Relaxed point defects in Ag3InGa2Se6 (I-4)

Each is one defect in a periodic cell, named by the atoms that it adds and removes. Nearby atoms may have rearranged, and its site needn't be the most stable one. Unless it was free, the lattice is the bulk crystal's, which may come from another functional.

One interstitial F atom (Ag24FGa16In8Se48, charge -1), relaxed in r2SCAN+rVV10:
97
Lattice="0 12.0545 0 12.0545 0 0 3.0136 3.0136 -16.8429" pbc="T T T"
Ag 3.013 3.021 -16.821
Ag 9.034 9.041 -16.815
Ag 15.051 9.041 -16.804
Ag 9.062 15.027 -16.826
Se 7.549 4.684 -15.535
Se 13.556 4.701 -15.492
Se 4.514 7.335 -15.513
Se 10.562 7.35 -15.516
Se 13.552 10.738 -15.49
Se 7.544 10.757 -15.504
Se 4.516 13.382 -15.495
Se 10.565 13.373 -15.467
Ga 9.038 6.031 -14.183
Ag 6.003 9.072 -14.169
Ag 6.025 3.031 -14.134
Ag 12.051 3.029 -14.08
Ga 3.005 6.03 -14.143
Ag 12.004 9.082 -14.101
Ga 9.064 12.034 -14.109
Ga 3.005 12.06 -14.139
Se 7.654 7.477 -12.901
Se 4.378 4.58 -12.797
Se 10.415 4.624 -12.779
Se 13.686 7.495 -12.817
Se 4.389 10.626 -12.788
Se 7.686 13.53 -12.807
Se 13.679 13.484 -12.768
Se 10.343 10.554 -12.731
Ag 6.038 6.031 -11.373
Ag 12.016 12 -11.353
Ag 5.975 12.159 -11.362
Ag 12.089 6.052 -11.321
In 3.012 3.017 -11.24
In 9.038 3.045 -11.233
In 3.005 9.052 -11.238
In 8.903 8.949 -11.121
Se 13.476 4.443 -9.772
Se 7.449 4.458 -9.762
Se 4.539 7.583 -9.795
Se 10.696 7.613 -9.753
F 7.541 7.711 -9.822
Se 13.482 10.502 -9.774
Se 7.45 10.667 -9.803
Se 10.672 13.666 -9.81
Se 4.588 13.674 -9.736
Ga 6.326 8.829 -8.682
Ga 6.051 3.03 -8.432
Ga 12.085 2.996 -8.434
Ga 12.09 9.042 -8.446
Ag 2.968 6.049 -8.319
Ag 9.028 6.077 -8.252
Ag 3.102 11.96 -8.294
Ag 9.071 12.147 -8.349
Se 4.779 10.317 -7.178
Se 1.456 1.593 -7.075
Se 4.629 4.434 -7.057
Se 10.679 4.403 -7.063
Se 10.658 10.459 -7.087
Se 7.432 1.657 -7.008
Se 1.428 7.705 -6.988
Se 7.483 7.683 -6.854
In 6.006 11.988 -5.678
In 6.028 6.021 -5.559
In 12.074 6.028 -5.605
In 12.078 12.048 -5.618
Ag 3.039 3.014 -5.499
Ag 9.074 3.049 -5.472
Ag 3.152 9.143 -5.535
Ag 9.164 9.116 -5.395
Se 4.483 1.351 -4.09
Se 10.511 1.37 -4.067
Se 1.579 4.638 -4.06
Se 1.588 10.66 -4.077
Se 7.589 10.696 -4.052
Se 7.592 4.631 -4.015
Se 4.447 7.408 -4.038
Se 10.532 7.386 -4.016
Ag 6.008 2.977 -2.663
Ag 12.063 3.011 -2.683
Ga 3.007 6.032 -2.702
Ga 9.044 6.028 -2.698
Ag 6.04 9.041 -2.683
Ag 12.082 9.065 -2.657
Ga 3.023 12.059 -2.734
Ga 9.045 12.064 -2.722
Se 1.697 1.488 -1.362
Se 10.376 4.524 -1.351
Se 4.335 10.56 -1.364
Se 10.365 10.567 -1.353
Se 7.73 1.488 -1.341
Se 4.335 4.529 -1.348
Se 1.689 7.52 -1.324
Se 7.723 7.529 -1.338
Ga 3.017 3.004 -0.014
Ga 9.05 3.013 -0.011
Ga 3.017 9.053 -0.007
Ga 9.043 9.053 -0.003

One interstitial F atom (Ag24FGa16In8Se48, charge +1), loosely relaxed in r2SCAN+rVV10:
97
Lattice="0 12.0545 0 12.0545 0 0 3.0136 3.0136 -16.8429" pbc="T T T"
Ga 12.125 6.115 -16.775
Ag 3.027 9.098 -16.834
Ga 12.144 12.177 -16.795
Ag 2.999 3.006 -16.727
Ga 5.801 5.963 -16.74
Se 7.544 4.782 -15.59
Se 7.609 10.663 -15.56
Se 10.525 7.406 -15.524
Se 13.582 10.757 -15.471
Se 4.577 13.344 -15.488
Se 10.529 13.437 -15.519
Se 13.581 4.741 -15.422
Se 4.443 7.386 -15.394
Ag 6.043 3.103 -14.174
Ga 9.029 6.076 -14.158
Ga 9.082 12.022 -14.186
Ag 12.05 3.01 -14.112
Ag 12.073 9.035 -14.117
Ag 6.045 9.101 -14.121
Ga 3.048 12.062 -14.119
Ga 2.99 6.042 -14.025
Se 7.659 13.493 -12.886
Se 10.393 4.609 -12.823
Se 7.644 7.484 -12.793
Se 4.402 10.621 -12.752
Se 10.463 10.64 -12.783
Se 13.697 13.504 -12.787
Se 4.398 4.579 -12.731
Se 13.632 7.461 -12.704
Ag 6.04 12.129 -11.352
In 9.025 2.993 -11.314
Ag 6.05 6.034 -11.296
Ag 11.973 6.001 -11.264
In 9.05 9.062 -11.282
Ag 12.068 12.095 -11.29
In 2.984 3.015 -11.205
In 3.002 9.05 -11.234
Se 7.466 4.419 -9.797
Se 4.623 7.633 -9.784
Se 10.577 7.621 -9.759
Se 7.451 10.515 -9.837
Se 13.443 10.454 -9.771
Se 4.614 13.655 -9.758
Se 10.609 13.667 -9.783
Se 13.412 4.429 -9.739
Ga 6.078 9.064 -8.505
Ga 6.042 3.024 -8.445
Ga 12.002 3 -8.387
Ag 3.045 5.99 -8.411
Ga 12.02 9.027 -8.446
Ag 3.035 11.999 -8.396
Ag 9.01 12.088 -8.375
Ag 9.151 5.854 -8.345
Se 7.545 7.653 -7.183
Se 1.422 1.585 -7.1
Se 1.398 7.606 -7.117
Se 4.686 10.433 -7.087
Se 10.626 10.457 -7.082
Se 7.446 1.668 -7.015
Se 4.638 4.411 -7.042
Se 10.629 4.309 -6.849
In 5.904 6.276 -5.787
Ag 2.781 9.291 -5.676
Ag 2.913 3.084 -5.556
In 12.149 5.99 -5.561
In 6.064 12.039 -5.6
In 12.011 12.097 -5.632
Ag 9.007 9.087 -5.514
Ag 8.709 3.119 -5.232
Se 4.371 7.69 -4.29
Se 4.282 1.275 -4.182
Se 10.435 1.456 -4.112
Se 10.47 7.393 -4.124
Se 1.677 4.675 -3.958
Se 1.368 10.645 -4.003
Se 7.628 10.707 -4.013
Se 7.317 4.954 -3.891
Ga 3.385 6.011 -2.845
Ag 12.058 3.008 -2.725
Ag 6.024 9.01 -2.742
Ga 2.909 11.971 -2.73
Ga 9.197 12.004 -2.71
Ga 9.084 6.182 -2.597
Ag 12.16 8.727 -2.589
Ag 5.908 2 -2.391
Se 5.466 4.64 -2.316
Se 1.616 1.455 -1.356
Se 10.388 4.568 -1.382
Se 4.301 10.519 -1.404
Se 10.546 10.494 -1.385
Se 1.927 7.317 -1.343
Se 7.785 7.697 -1.308
Se 7.973 1.344 -1.159
F 3.391 4.325 -1.035
Ag 6.084 6.047 -0.157
Ag 5.932 12.053 -0.09
Ga 3.039 8.984 -0.008

One interstitial F atom (Ag24FGa16In8Se48, atomic moments summing to 0.7 μB), loosely relaxed in r2SCAN+rVV10:
97
Lattice="0 12.0545 0 12.0545 0 0 3.0136 3.0136 -16.8429" pbc="T T T"
Ga 12.118 6.115 -16.813
Ag 3.059 9.075 -16.789
Ga 5.681 5.922 -16.68
Ag 15.012 15.035 -16.69
Se 7.511 4.786 -15.597
Se 10.518 13.405 -15.576
Se 10.519 7.404 -15.543
Se 7.564 10.693 -15.503
Se 13.569 10.751 -15.49
Se 4.563 13.351 -15.465
Se 13.541 4.737 -15.422
Se 4.38 7.358 -15.287
Ag 12.026 2.968 -14.157
Ag 6.051 3.096 -14.16
Ga 9.026 6.071 -14.184
Ga 9.07 12.052 -14.185
Ag 12.062 9.028 -14.14
Ag 6.027 9.078 -14.088
Ga 3.017 12.054 -14.13
Ga 2.913 6.022 -13.974
Se 10.39 4.588 -12.853
Se 7.662 13.502 -12.852
Se 7.654 7.468 -12.791
Se 4.38 10.628 -12.752
Se 10.453 10.645 -12.806
Se 13.686 13.505 -12.792
Se 4.383 4.571 -12.733
Se 13.584 7.469 -12.665
In 9.037 3.008 -11.299
Ag 6.032 6.034 -11.298
Ag 11.943 5.958 -11.257
In 9.053 9.066 -11.296
Ag 6.03 12.118 -11.344
Ag 12.051 12.093 -11.305
In 3.009 2.987 -11.216
In 2.998 9.049 -11.225
Se 7.453 4.413 -9.802
Se 13.452 4.42 -9.771
Se 4.621 7.639 -9.778
Se 10.592 7.642 -9.78
Se 7.443 10.487 -9.846
Se 13.44 10.471 -9.78
Se 10.618 13.67 -9.78
Se 4.622 13.649 -9.747
Ga 6.072 9.057 -8.473
Ga 6.052 3.015 -8.419
Ga 12.048 3.002 -8.415
Ag 9.078 5.944 -8.389
Ag 3.062 5.966 -8.402
Ga 12.032 9.035 -8.447
Ag 2.997 12.032 -8.389
Ag 9.013 12.053 -8.403
Se 1.433 1.617 -7.061
Se 1.43 7.625 -7.141
Se 7.521 7.673 -7.134
Se 4.692 10.487 -7.113
Se 10.643 10.462 -7.082
Se 7.46 1.628 -7.033
Se 4.692 4.441 -7.033
Se 10.698 4.423 -7.002
Ag 2.882 9.244 -5.682
In 12.172 6.029 -5.569
In 6.07 6.158 -5.625
In 6.066 12.052 -5.575
In 12.058 12.065 -5.617
Ag 2.989 3.115 -5.54
Ag 9.016 3.076 -5.481
Ag 9.03 9.092 -5.498
Se 4.388 7.606 -4.303
Se 4.301 1.287 -4.153
Se 10.498 1.413 -4.096
Se 7.612 4.747 -4.052
Se 10.547 7.449 -4.119
Se 1.649 4.676 -3.979
Se 1.455 10.618 -4.029
Se 7.608 10.688 -4.004
Ga 3.324 5.996 -2.781
Ag 12.07 3.031 -2.685
Ga 9.116 6.101 -2.737
Ag 6.011 8.938 -2.74
Ga 2.945 11.962 -2.71
Ga 9.164 12.016 -2.727
Ag 12.17 8.823 -2.575
Ag 5.816 2.256 -2.346
Se 5.297 4.778 -2.153
Se 10.417 4.585 -1.356
Se 7.816 7.608 -1.374
Se 4.333 10.505 -1.386
Se 10.503 10.522 -1.38
Se 1.581 1.395 -1.344
Se 1.875 7.369 -1.33
Se 7.923 1.413 -1.246
F 3.031 4.352 -0.931
Ag 5.955 0.047 -0.106
Ag 6.032 6.117 -0.084
Ga 3.025 9.001 -0.005
Ga 9.107 9.107 -0.022
